Relaxed structures from a DFT study of Se on Si's site at the single Shockley stacking fault (3,1) on (0001) in SiC (P63mc); 4H polytype

They can include metastable forms, forms that only their symmetry keeps from distorting, and reference structures, such as a clean host or a free molecule. Many lattices were held, and may come from another functional. Learned potentials proposed many of the starting structures, and made any amorphous part.

A periodic cell with the fault and a point defect at one site (144 C, 1 Se and 143 Si atoms), relaxed in r2SCAN:
288
Lattice="9.2277 -5.3276 0 0 10.6552 0 -1.538 -0.8879 30.2142" pbc="T T T"
Si 4.615 -2.664 0
Si 7.691 -2.664 0
Si 0.001 0 0
Si 3.077 0 0
Si 6.153 0 0
Si 1.539 2.664 0.001
Si 4.615 2.664 0
Si 7.691 2.664 0
Si 0.001 5.328 0
Si 3.077 5.327 0
Si 6.153 5.327 0
Si 1.539 7.991 0
C 4.614 -2.664 1.893
C 7.69 -2.664 1.893
C 0 0 1.893
C 3.076 0 1.894
C 6.152 0 1.893
C 1.538 2.664 1.894
C 4.614 2.664 1.894
C 7.69 2.664 1.893
C 0 5.327 1.893
C 3.076 5.327 1.893
C 6.152 5.327 1.893
C 1.538 7.991 1.893
Si 7.69 -4.44 2.514
Si 3.076 -1.776 2.515
Si 6.152 -1.776 2.514
Si 1.538 0.888 2.515
Si 4.614 0.888 2.515
Si 7.69 0.888 2.514
Si 0 3.551 2.515
Si 3.076 3.551 2.515
Si 6.152 3.551 2.515
Si 1.538 6.215 2.514
Si 4.614 6.215 2.514
Si 0 8.879 2.514
C 7.689 -4.44 4.401
C 3.075 -1.777 4.401
C 6.15 -1.777 4.401
C 1.537 0.887 4.402
C 4.613 0.887 4.402
C 7.688 0.887 4.4
C -0.001 3.551 4.401
C 3.075 3.551 4.402
C 6.151 3.551 4.401
C 1.537 6.214 4.401
C 4.613 6.214 4.4
C -0.001 8.879 4.401
Si 6.15 -3.553 5.028
Si 1.537 -0.889 5.03
Si 4.613 -0.889 5.03
Si 7.688 -0.889 5.029
Si -0.001 1.775 5.03
Si 3.075 1.775 5.031
Si 6.151 1.775 5.03
Si 1.537 4.439 5.03
Si 4.613 4.439 5.03
Si 7.689 4.439 5.029
Si -0.001 7.103 5.028
Si 3.075 7.102 5.029
C 6.15 -3.553 6.92
C 1.536 -0.889 6.924
C 4.612 -0.889 6.923
C 7.687 -0.888 6.922
C -0.002 1.775 6.924
C 3.074 1.775 6.925
C 6.15 1.775 6.923
C 1.536 4.439 6.923
C 4.612 4.439 6.923
C 7.689 4.439 6.922
C -0.002 7.102 6.92
C 3.074 7.101 6.922
Si 7.687 -4.44 7.544
Si 3.074 -1.779 7.543
Si 6.15 -1.778 7.544
Si 1.536 0.887 7.546
Si 4.613 0.887 7.546
Si 7.689 0.888 7.543
Si -0.004 3.552 7.544
Si 3.074 3.551 7.546
Si 6.152 3.552 7.543
Si 1.535 6.215 7.544
Si 4.613 6.215 7.544
Si -0.002 8.877 7.544
C 7.686 -4.439 9.431
C 3.074 -1.78 9.43
C 6.151 -1.779 9.43
C 1.535 0.886 9.435
C 4.614 0.886 9.435
C 7.691 0.888 9.43
C -0.005 3.553 9.43
C 3.075 3.553 9.435
C 6.154 3.553 9.429
C 1.534 6.217 9.431
C 4.614 6.217 9.431
C -0.002 8.876 9.431
Si 4.613 -2.664 10.063
Si 7.689 -2.665 10.064
Si -0.009 -0.005 10.056
Si 3.075 -0.007 10.058
Si 6.158 -0.005 10.056
Si 1.531 2.667 10.058
Si 4.619 2.667 10.058
Si 7.689 2.662 10.063
Si -0.001 5.327 10.063
Si 3.075 5.336 10.056
Si 6.15 5.327 10.064
Si 1.536 7.991 10.064
C -0.013 -0.008 11.943
C 6.164 -0.008 11.942
C 3.076 5.342 11.942
C 4.615 -2.663 11.961
C 7.69 -2.666 11.961
C 3.076 -0.015 11.951
C 1.525 2.671 11.951
C 4.626 2.671 11.951
C 7.689 2.662 11.961
C 0.001 5.328 11.961
C 6.15 5.328 11.961
C 1.536 7.992 11.961
Si 1.531 0.884 12.543
Si 4.62 0.884 12.543
Si 3.076 3.559 12.543
Si 7.688 -4.441 12.583
Si 3.076 -1.78 12.584
Si 6.153 -1.777 12.583
Si 7.691 0.887 12.582
Si -0.004 3.554 12.584
Si 6.155 3.554 12.584
Si 1.538 6.217 12.582
Si 4.613 6.217 12.582
Si -0.002 8.878 12.583
C 1.398 0.807 14.445
C 4.756 0.807 14.445
C 3.077 3.714 14.445
C 7.679 -4.444 14.475
C 3.076 -1.771 14.482
C 6.161 -1.783 14.475
C 7.701 0.884 14.475
C 0.004 3.55 14.482
C 6.148 3.55 14.482
C 1.536 6.227 14.475
C 4.616 6.227 14.475
C -0.008 8.872 14.475
Se 3.077 1.776 14.577
Si 6.152 -3.552 15.108
Si 1.525 -0.929 15.136
Si 4.628 -0.929 15.135
Si 7.689 -0.887 15.113
Si -0.042 1.785 15.136
Si 6.195 1.785 15.135
Si 7.692 4.44 15.113
Si 1.51 4.472 15.135
Si 4.643 4.473 15.135
Si 0.001 7.104 15.108
Si 3.076 7.102 15.113
C 6.153 -3.551 16.997
C 1.541 -0.89 17.006
C 4.614 -0.89 17.006
C 7.689 -0.887 16.999
C 0 1.779 17.006
C 6.155 1.779 17.006
C 1.536 4.44 17.006
C 4.618 4.44 17.006
C 7.693 4.441 16.999
C 0.001 7.104 16.997
C 3.077 7.102 16.999
C 3.077 1.776 17.088
Si 4.613 -2.665 17.636
Si 7.69 -2.661 17.637
Si 0.004 0.002 17.633
Si 3.077 0.022 17.633
Si 6.15 0.002 17.633
Si 1.558 2.653 17.633
Si 4.597 2.653 17.633
Si 7.692 2.667 17.637
Si -0.001 5.328 17.637
Si 3.077 5.325 17.633
Si 6.155 5.328 17.637
Si 1.541 7.99 17.637
C 4.616 -2.667 19.525
C 7.688 -2.662 19.526
C 0.003 0.001 19.524
C 3.078 -0.011 19.535
C 6.152 0.001 19.524
C 1.529 2.67 19.535
C 4.626 2.67 19.535
C 7.694 2.666 19.526
C -0.001 5.33 19.526
C 3.077 5.326 19.524
C 6.156 5.33 19.526
C 1.539 7.989 19.526
Si 3.077 1.776 20.142
Si 6.153 -3.551 20.155
Si 1.542 -0.889 20.156
Si 4.613 -0.889 20.156
Si 7.689 -0.886 20.154
Si 0.001 1.779 20.156
Si 6.154 1.779 20.156
Si 1.537 4.439 20.156
Si 4.618 4.439 20.156
Si 7.694 4.441 20.154
Si 0.001 7.104 20.155
Si 3.077 7.101 20.154
C 6.153 -3.552 22.046
C 1.537 -0.889 22.048
C 4.617 -0.889 22.048
C 7.692 -0.888 22.046
C -0.001 1.775 22.048
C 3.077 1.776 22.043
C 6.155 1.775 22.048
C 1.539 4.442 22.048
C 4.615 4.442 22.048
C 7.691 4.439 22.046
C 0.001 7.104 22.047
C 3.077 7.104 22.046
Si 4.615 -2.664 22.67
Si 7.691 -2.664 22.67
Si 0 0 22.67
Si 3.077 0.001 22.666
Si 6.154 0 22.67
Si 1.54 2.663 22.666
Si 4.614 2.663 22.666
Si 7.691 2.663 22.67
Si 0.001 5.328 22.67
Si 3.077 5.329 22.67
Si 6.153 5.328 22.67
Si 1.539 7.992 22.67
C 4.615 -2.664 24.556
C 7.691 -2.664 24.556
C 0.001 0 24.556
C 3.077 0 24.554
C 6.153 0 24.556
C 1.539 2.664 24.554
C 4.615 2.664 24.554
C 7.691 2.664 24.556
C 0.001 5.328 24.556
C 3.077 5.328 24.557
C 6.153 5.328 24.556
C 1.539 7.991 24.556
Si 7.691 -4.44 25.185
Si 3.077 -1.776 25.184
Si 6.153 -1.776 25.185
Si 1.54 0.888 25.184
Si 4.615 0.888 25.184
Si 7.691 0.888 25.185
Si 0.001 3.552 25.184
Si 3.077 3.551 25.184
Si 6.153 3.552 25.184
Si 1.539 6.215 25.185
Si 4.615 6.215 25.185
Si 0.001 8.88 25.185
C 7.691 -4.44 27.078
C 3.077 -1.776 27.077
C 6.153 -1.776 27.078
C 1.539 0.888 27.077
C 4.615 0.888 27.077
C 7.691 0.888 27.078
C 0.001 3.552 27.077
C 3.077 3.552 27.077
C 6.153 3.552 27.077
C 1.539 6.216 27.078
C 4.615 6.216 27.078
C 0.002 8.879 27.078
Si 4.615 -2.664 27.699
Si 7.691 -2.664 27.699
Si 0.002 0 27.699
Si 3.077 0 27.699
Si 6.153 0 27.699
Si 1.539 2.664 27.699
Si 4.615 2.664 27.699
Si 7.691 2.664 27.699
Si 0.001 5.328 27.699
Si 3.077 5.327 27.699
Si 6.153 5.328 27.699
Si 1.539 7.992 27.699
C 4.615 -2.664 29.586
C 7.691 -2.664 29.586
C 0.001 0 29.586
C 3.077 0 29.586
C 6.153 0 29.586
C 1.539 2.664 29.586
C 4.615 2.664 29.586
C 7.691 2.664 29.586
C 0.001 5.328 29.586
C 3.077 5.328 29.586
C 6.153 5.328 29.586
C 1.539 7.992 29.586

A periodic cell with the fault and a point defect at one site (144 C, 1 Se and 143 Si atoms), relaxed in r2SCAN:
288
Lattice="9.2277 -5.3276 0 0 10.6552 0 -1.538 -0.8879 30.2142" pbc="T T T"
Si 4.614 -2.664 0.001
Si 7.69 -2.664 0.001
Si 0 0 0.001
Si 3.076 0 0.001
Si 6.152 0 0.001
Si 1.538 2.664 0.001
Si 4.614 2.664 0.001
Si 7.69 2.664 0.001
Si 0 5.327 0.001
Si 3.076 5.327 0.001
Si 6.152 5.327 0.001
Si 1.538 7.991 0
C 4.614 -2.665 1.893
C 7.689 -2.664 1.893
C 0 0 1.893
C 3.076 -0.001 1.893
C 6.151 0 1.893
C 1.538 2.663 1.893
C 4.613 2.663 1.893
C 7.689 2.663 1.893
C -0.001 5.327 1.893
C 3.075 5.327 1.893
C 6.151 5.327 1.893
C 1.538 7.991 1.893
Si 7.689 -4.44 2.515
Si 3.075 -1.777 2.516
Si 6.151 -1.776 2.516
Si 1.537 0.887 2.516
Si 4.613 0.887 2.516
Si 7.689 0.887 2.516
Si -0.001 3.551 2.516
Si 3.075 3.551 2.516
Si 6.151 3.551 2.516
Si 1.537 6.215 2.516
Si 4.613 6.215 2.516
Si -0.001 8.879 2.515
C 7.687 -4.441 4.401
C 3.074 -1.777 4.401
C 6.149 -1.777 4.401
C 1.536 0.886 4.402
C 4.612 0.886 4.402
C 7.687 0.886 4.402
C -0.002 3.55 4.402
C 3.074 3.55 4.402
C 6.149 3.55 4.402
C 1.536 6.214 4.401
C 4.611 6.214 4.402
C -0.002 8.878 4.401
Si 6.149 -3.553 5.031
Si 1.535 -0.89 5.032
Si 4.611 -0.89 5.032
Si 7.687 -0.89 5.032
Si -0.003 1.774 5.032
Si 3.073 1.774 5.032
Si 6.149 1.774 5.032
Si 1.535 4.438 5.032
Si 4.611 4.438 5.032
Si 7.687 4.438 5.032
Si -0.002 7.102 5.031
Si 3.073 7.102 5.032
C 6.149 -3.553 6.922
C 1.535 -0.89 6.923
C 4.611 -0.89 6.924
C 7.687 -0.89 6.924
C -0.004 1.774 6.923
C 3.073 1.774 6.925
C 6.149 1.774 6.925
C 1.535 4.438 6.924
C 4.611 4.438 6.925
C 7.687 4.438 6.924
C -0.003 7.102 6.922
C 3.073 7.102 6.924
Si 7.686 -4.441 7.547
Si 3.073 -1.778 7.547
Si 6.149 -1.778 7.546
Si 1.534 0.886 7.546
Si 4.611 0.886 7.548
Si 7.688 0.886 7.546
Si -0.003 3.55 7.547
Si 3.073 3.55 7.548
Si 6.149 3.55 7.548
Si 1.534 6.214 7.547
Si 4.612 6.215 7.546
Si -0.003 8.877 7.547
C 7.686 -4.441 9.433
C 3.073 -1.778 9.434
C 6.15 -1.779 9.433
C 1.533 0.885 9.43
C 4.611 0.885 9.436
C 7.69 0.887 9.431
C -0.003 3.55 9.434
C 3.072 3.551 9.436
C 6.15 3.55 9.436
C 1.535 6.216 9.433
C 4.613 6.216 9.431
C -0.003 8.877 9.433
Si 4.612 -2.664 10.066
Si 7.688 -2.667 10.067
Si -0.005 -0.003 10.065
Si 3.067 -0.003 10.062
Si 6.156 -0.004 10.057
Si 1.531 2.658 10.062
Si 4.612 2.662 10.061
Si 7.689 2.662 10.066
Si -0.001 5.326 10.066
Si 3.075 5.333 10.058
Si 6.15 5.328 10.066
Si 1.534 7.991 10.067
C 6.163 -0.005 11.95
C 3.078 5.34 11.95
C 4.613 -2.662 11.96
C 7.689 -2.667 11.961
C -0.006 -0.003 11.951
C 3.067 -0.004 11.954
C 1.53 2.657 11.955
C 4.609 2.661 11.962
C 7.689 2.661 11.959
C 0.002 5.326 11.96
C 6.149 5.328 11.959
C 1.535 7.992 11.961
Si 4.612 0.868 12.532
Si 3.058 3.56 12.533
Si 7.691 -4.444 12.588
Si 3.073 -1.776 12.587
Si 6.154 -1.779 12.584
Si 1.531 0.884 12.607
Si 7.695 0.888 12.588
Si -0.001 3.549 12.587
Si 6.156 3.554 12.582
Si 1.537 6.219 12.584
Si 4.617 6.22 12.588
Si -0.003 8.882 12.588
C 4.732 0.79 14.404
C 3.05 3.703 14.404
C 7.683 -4.437 14.477
C 3.068 -1.781 14.475
C 6.162 -1.781 14.475
C 1.48 0.854 14.453
C 7.71 0.885 14.477
C -0.007 3.547 14.476
C 6.163 3.558 14.464
C 1.538 6.227 14.475
C 4.621 6.233 14.478
C -0.001 8.872 14.477
Si 6.16 -3.551 15.102
Si 1.534 -0.87 15.094
Si 4.612 -0.941 15.101
Si 7.69 -0.889 15.104
Si 0.014 1.763 15.094
Si 6.187 1.791 15.112
Si 7.699 4.445 15.096
Si 1.491 4.465 15.101
Si 4.645 4.462 15.112
Si 0.005 7.11 15.102
Si 3.075 7.103 15.104
Se 3.496 2.018 15.272
C 6.15 -3.55 16.993
C 1.531 -0.895 16.991
C 4.609 -0.888 16.99
C 7.688 -0.891 16.993
C -0.01 1.773 16.991
C 6.163 1.766 17.002
C 1.536 4.434 16.99
C 7.688 4.438 16.992
C 4.611 4.453 17.002
C 0.001 7.1 16.993
C 3.073 7.102 16.994
C 3.048 1.759 17.155
Si 4.612 -2.67 17.625
Si 7.684 -2.666 17.621
Si -0.001 -0.001 17.623
Si 3.058 -0.045 17.648
Si 6.155 -0.003 17.628
Si 1.491 2.67 17.648
Si 4.643 2.68 17.638
Si 7.695 2.662 17.628
Si -0.006 5.329 17.625
Si 3.075 5.331 17.628
Si 6.153 5.333 17.628
Si 1.534 7.987 17.621
C 4.614 -2.666 19.518
C 7.69 -2.664 19.517
C 0.001 0 19.519
C 3.078 -0.007 19.532
C 6.151 -0.001 19.521
C 1.534 2.668 19.532
C 4.626 2.67 19.533
C 7.693 2.664 19.521
C -0.001 5.328 19.518
C 3.075 5.326 19.521
C 6.154 5.329 19.521
C 1.538 7.991 19.517
Si 6.153 -3.552 20.148
Si 7.69 -0.889 20.148
Si 3.081 1.778 20.15
Si 7.691 4.44 20.15
Si 0.001 7.104 20.149
Si 3.075 7.103 20.148
Si 1.535 -0.891 20.153
Si 4.618 -0.892 20.155
Si -0.004 1.774 20.153
Si 6.156 1.776 20.155
Si 1.537 4.444 20.155
Si 4.617 4.442 20.154
C 6.152 -3.552 22.042
C 1.537 -0.889 22.044
C 4.616 -0.889 22.045
C 7.691 -0.889 22.042
C -0.001 1.775 22.044
C 3.077 1.776 22.042
C 6.155 1.774 22.046
C 1.538 4.441 22.045
C 4.614 4.442 22.046
C 7.69 4.439 22.043
C 0.001 7.103 22.042
C 3.076 7.104 22.041
Si 4.614 -2.665 22.667
Si 7.689 -2.664 22.667
Si -0.001 -0.001 22.668
Si 3.076 -0.001 22.666
Si 6.154 -0.001 22.668
Si 1.538 2.664 22.666
Si 4.615 2.664 22.666
Si 7.691 2.664 22.667
Si 0 5.328 22.667
Si 3.076 5.329 22.668
Si 6.152 5.328 22.667
Si 1.538 7.991 22.667
C 4.614 -2.665 24.553
C 7.69 -2.664 24.553
C 0.001 0 24.554
C 3.076 0 24.552
C 6.152 -0.001 24.554
C 1.538 2.664 24.552
C 4.614 2.664 24.552
C 7.691 2.664 24.553
C 0 5.328 24.553
C 3.076 5.328 24.554
C 6.153 5.328 24.553
C 1.538 7.991 24.553
Si 7.69 -4.44 25.184
Si 3.077 -1.776 25.183
Si 6.152 -1.776 25.183
Si 1.539 0.888 25.183
Si 4.614 0.888 25.183
Si 7.69 0.888 25.183
Si 0.001 3.552 25.183
Si 3.076 3.551 25.183
Si 6.153 3.552 25.183
Si 1.538 6.215 25.184
Si 4.614 6.215 25.184
Si 0.001 8.879 25.184
C 7.69 -4.44 27.076
C 3.077 -1.776 27.075
C 6.152 -1.776 27.076
C 1.539 0.888 27.075
C 4.614 0.888 27.075
C 7.69 0.888 27.076
C 0.001 3.552 27.075
C 3.076 3.552 27.076
C 6.152 3.552 27.076
C 1.538 6.216 27.076
C 4.614 6.216 27.076
C 0.001 8.879 27.076
Si 4.614 -2.664 27.699
Si 7.69 -2.664 27.699
Si 0.001 0 27.699
Si 3.076 0 27.698
Si 6.152 0 27.699
Si 1.538 2.664 27.698
Si 4.614 2.664 27.699
Si 7.69 2.664 27.699
Si 0 5.327 27.699
Si 3.076 5.327 27.699
Si 6.152 5.327 27.699
Si 1.539 7.991 27.699
C 4.614 -2.664 29.585
C 7.69 -2.664 29.585
C 0 0 29.585
C 3.076 0 29.585
C 6.152 0 29.585
C 1.538 2.664 29.585
C 4.614 2.664 29.585
C 7.69 2.664 29.585
C 0 5.327 29.585
C 3.076 5.327 29.585
C 6.152 5.327 29.585
C 1.538 7.991 29.585

A periodic cell with the fault and a point defect at one site (144 C, 1 Se and 143 Si atoms), relaxed in r2SCAN:
288
Lattice="9.2277 -5.3276 0 0 10.6552 0 -1.538 -0.8879 30.2142" pbc="T T T"
Si 7.688 -2.665 -0.002
Si 3.075 -0.001 -0.002
Si 6.15 -0.001 -0.002
Si 9.226 -0.001 -0.002
Si 1.537 2.663 -0.002
Si 4.612 2.663 -0.002
Si 7.688 2.663 -0.002
Si 3.075 5.326 -0.002
Si 6.15 5.326 -0.002
Si 9.227 5.327 -0.002
Si 1.537 7.99 -0.002
Si 4.612 7.99 -0.002
C 4.612 -2.665 1.891
C 7.688 -2.665 1.891
C -0.001 -0.001 1.891
C 3.074 -0.001 1.892
C 6.15 -0.001 1.891
C 1.536 2.663 1.892
C 4.612 2.663 1.891
C 7.688 2.663 1.891
C -0.002 5.326 1.891
C 3.074 5.326 1.891
C 6.15 5.326 1.891
C 1.536 7.99 1.891
Si 7.688 -4.441 2.509
Si 3.074 -1.777 2.509
Si 6.15 -1.777 2.509
Si 1.536 0.887 2.51
Si 4.612 0.887 2.51
Si 7.688 0.887 2.509
Si -0.002 3.55 2.509
Si 3.074 3.55 2.51
Si 6.15 3.55 2.509
Si 1.536 6.214 2.509
Si 4.612 6.214 2.509
Si -0.002 8.878 2.509
C 7.687 -4.442 4.396
C 3.073 -1.778 4.397
C 6.149 -1.778 4.396
C 1.535 0.886 4.397
C 4.611 0.886 4.397
C 7.687 0.886 4.396
C -0.003 3.55 4.396
C 3.073 3.55 4.397
C 6.149 3.55 4.396
C 1.535 6.213 4.396
C 4.611 6.213 4.396
C -0.003 8.877 4.396
Si 6.148 -3.554 5.021
Si 1.535 -0.891 5.022
Si 4.611 -0.891 5.022
Si 7.686 -0.89 5.022
Si -0.004 1.774 5.022
Si 3.073 1.774 5.022
Si 6.149 1.774 5.022
Si 1.534 4.438 5.022
Si 4.611 4.438 5.022
Si 7.687 4.438 5.022
Si -0.003 7.101 5.021
Si 3.073 7.101 5.022
C 6.148 -3.554 6.912
C 1.535 -0.892 6.915
C 4.61 -0.892 6.915
C 7.685 -0.89 6.915
C -0.004 1.774 6.915
C 3.072 1.773 6.915
C 6.149 1.774 6.915
C 1.533 4.437 6.915
C 4.611 4.438 6.915
C 7.687 4.438 6.915
C -0.004 7.101 6.912
C 3.072 7.1 6.915
Si 7.684 -4.441 7.533
Si 3.072 -1.781 7.533
Si 6.148 -1.781 7.533
Si 1.533 0.885 7.532
Si 4.611 0.885 7.532
Si 7.688 0.886 7.533
Si -0.006 3.55 7.533
Si 3.072 3.55 7.532
Si 6.15 3.55 7.533
Si 1.533 6.214 7.533
Si 4.612 6.214 7.533
Si -0.003 8.875 7.533
C 7.683 -4.441 9.42
C 3.073 -1.782 9.421
C 6.15 -1.782 9.42
C 1.532 0.884 9.419
C 4.614 0.884 9.419
C 7.691 0.887 9.42
C -0.006 3.551 9.421
C 3.073 3.553 9.419
C 6.152 3.551 9.421
C 1.532 6.216 9.42
C 4.614 6.216 9.42
C -0.004 8.873 9.42
Si -0.013 -0.008 10.039
Si 3.073 -0.007 10.037
Si 6.159 -0.008 10.039
Si 1.531 2.664 10.037
Si 4.615 2.664 10.037
Si 3.073 5.337 10.039
Si 4.612 -2.665 10.053
Si 7.687 -2.667 10.054
Si 7.687 2.66 10.053
Si -0.001 5.326 10.053
Si 6.148 5.326 10.053
Si 1.534 7.99 10.054
C -0.018 -0.011 11.924
C 3.074 -0.007 11.929
C 6.167 -0.011 11.924
C 1.532 2.665 11.929
C 4.617 2.665 11.929
C 3.074 5.345 11.924
C 4.614 -2.663 11.952
C 7.689 -2.668 11.952
C 7.687 2.66 11.952
C 0.001 5.327 11.952
C 6.148 5.326 11.952
C 1.535 7.992 11.952
Si 1.521 0.878 12.501
Si 4.628 0.878 12.501
Si 3.075 3.568 12.501
Si 7.687 -4.443 12.574
Si 3.074 -1.778 12.573
Si 6.153 -1.777 12.574
Si 7.69 0.885 12.574
Si -0.002 3.551 12.573
Si 6.151 3.551 12.573
Si 1.538 6.216 12.574
Si 4.611 6.216 12.574
Si -0.004 8.878 12.574
C 1.459 0.842 14.363
C 4.69 0.842 14.364
C 3.075 3.64 14.364
C 7.688 -4.444 14.468
C 3.075 -1.775 14.468
C 6.154 -1.775 14.468
C 7.69 0.884 14.468
C 0.001 3.55 14.468
C 6.149 3.55 14.468
C 1.54 6.217 14.468
C 4.611 6.217 14.468
C -0.004 8.879 14.468
Se 3.075 1.775 15.014
Si 6.151 -3.552 15.107
Si 1.536 -0.913 15.113
Si 4.614 -0.913 15.113
Si 7.688 -0.888 15.111
Si -0.022 1.786 15.113
Si 6.172 1.786 15.113
Si 7.69 4.439 15.111
Si 1.517 4.452 15.113
Si 4.633 4.452 15.113
Si -0.001 7.103 15.107
Si 3.075 7.102 15.111
C 6.151 -3.552 16.99
C 1.545 -0.879 16.995
C 4.606 -0.879 16.995
C 7.688 -0.888 16.995
C 0.011 1.777 16.995
C 6.139 1.776 16.995
C 1.542 4.429 16.995
C 4.608 4.428 16.995
C 7.69 4.44 16.995
C -0.001 7.103 16.99
C 3.075 7.102 16.995
C 3.076 1.776 17.522
Si 4.613 -2.662 17.633
Si 7.692 -2.666 17.633
Si 0.004 0.002 17.638
Si 6.147 0.002 17.638
Si 7.686 2.661 17.632
Si 0.002 5.326 17.633
Si 3.075 5.322 17.638
Si 6.148 5.326 17.633
Si 1.537 7.994 17.633
Si 3.075 -0.003 17.719
Si 1.535 2.665 17.719
Si 4.616 2.665 17.718
C 4.616 -2.672 19.523
C 7.681 -2.663 19.523
C 0.005 0.003 19.531
C 6.145 0.003 19.531
C 7.697 2.665 19.523
C -0.006 5.333 19.523
C 3.075 5.32 19.531
C 6.157 5.333 19.523
C 1.534 7.983 19.523
C 3.075 -0.071 19.596
C 1.476 2.698 19.596
C 4.674 2.698 19.595
Si 3.075 1.775 20.06
Si 6.151 -3.552 20.154
Si 1.534 -0.905 20.184
Si 4.616 -0.905 20.184
Si 7.686 -0.887 20.156
Si -0.017 1.781 20.184
Si 6.167 1.781 20.184
Si 7.692 4.441 20.156
Si 1.524 4.45 20.184
Si 4.626 4.45 20.184
Si -0.001 7.103 20.154
Si 3.075 7.1 20.156
C 6.151 -3.553 22.048
C 3.074 1.775 22.02
C -0.001 7.103 22.048
C 1.526 -0.894 22.067
C 4.624 -0.893 22.067
C 7.693 -0.891 22.05
C -0.011 1.768 22.067
C 6.16 1.768 22.067
C 7.684 4.436 22.05
C 1.538 4.451 22.067
C 4.611 4.451 22.067
C 3.075 7.107 22.05
Si 4.615 -2.665 22.678
Si 7.687 -2.666 22.678
Si -0.008 -0.005 22.683
Si 3.075 0.009 22.661
Si 6.157 -0.004 22.683
Si 1.545 2.658 22.661
Si 4.604 2.658 22.66
Si 7.69 2.661 22.678
Si -0.001 5.329 22.678
Si 3.075 5.334 22.683
Si 6.15 5.329 22.678
Si 1.535 7.99 22.678
C 4.613 -2.667 24.563
C 7.686 -2.664 24.563
C -0.004 -0.002 24.567
C 3.075 0 24.555
C 6.153 -0.002 24.567
C 1.537 2.663 24.555
C 4.612 2.663 24.555
C 7.691 2.664 24.563
C -0.003 5.328 24.563
C 3.075 5.329 24.567
C 6.152 5.328 24.563
C 1.536 7.988 24.563
Si 7.689 -4.44 25.191
Si 3.075 -1.775 25.185
Si 6.15 -1.777 25.191
Si 1.538 0.888 25.184
Si 4.611 0.888 25.184
Si 7.688 0.888 25.191
Si 3.075 3.549 25.184
Si 0 3.55 25.185
Si 6.149 3.55 25.185
Si 1.536 6.214 25.191
Si 4.613 6.214 25.191
Si -0.001 8.878 25.191
C 7.689 -4.44 27.083
C 3.075 -1.776 27.08
C 6.15 -1.777 27.083
C 1.537 0.887 27.079
C 4.613 0.887 27.079
C 7.689 0.888 27.083
C -0.001 3.551 27.08
C 3.075 3.551 27.079
C 6.151 3.551 27.079
C 1.536 6.215 27.083
C 4.613 6.215 27.083
C -0.001 8.878 27.083
Si 4.612 -2.665 27.7
Si 7.689 -2.664 27.7
Si 0 0 27.699
Si 3.075 0 27.698
Si 6.15 0 27.699
Si 1.537 2.663 27.698
Si 4.612 2.663 27.698
Si 7.688 2.663 27.7
Si -0.001 5.326 27.7
Si 3.075 5.326 27.699
Si 6.151 5.326 27.7
Si 1.537 7.991 27.7
C 4.612 -2.665 29.587
C 7.689 -2.665 29.587
C -0.001 -0.001 29.587
C 3.075 -0.001 29.586
C 6.15 -0.001 29.587
C 1.537 2.663 29.586
C 4.613 2.663 29.586
C 7.688 2.663 29.587
C -0.001 5.326 29.587
C 3.075 5.326 29.587
C 6.151 5.326 29.587
C 1.537 7.991 29.587
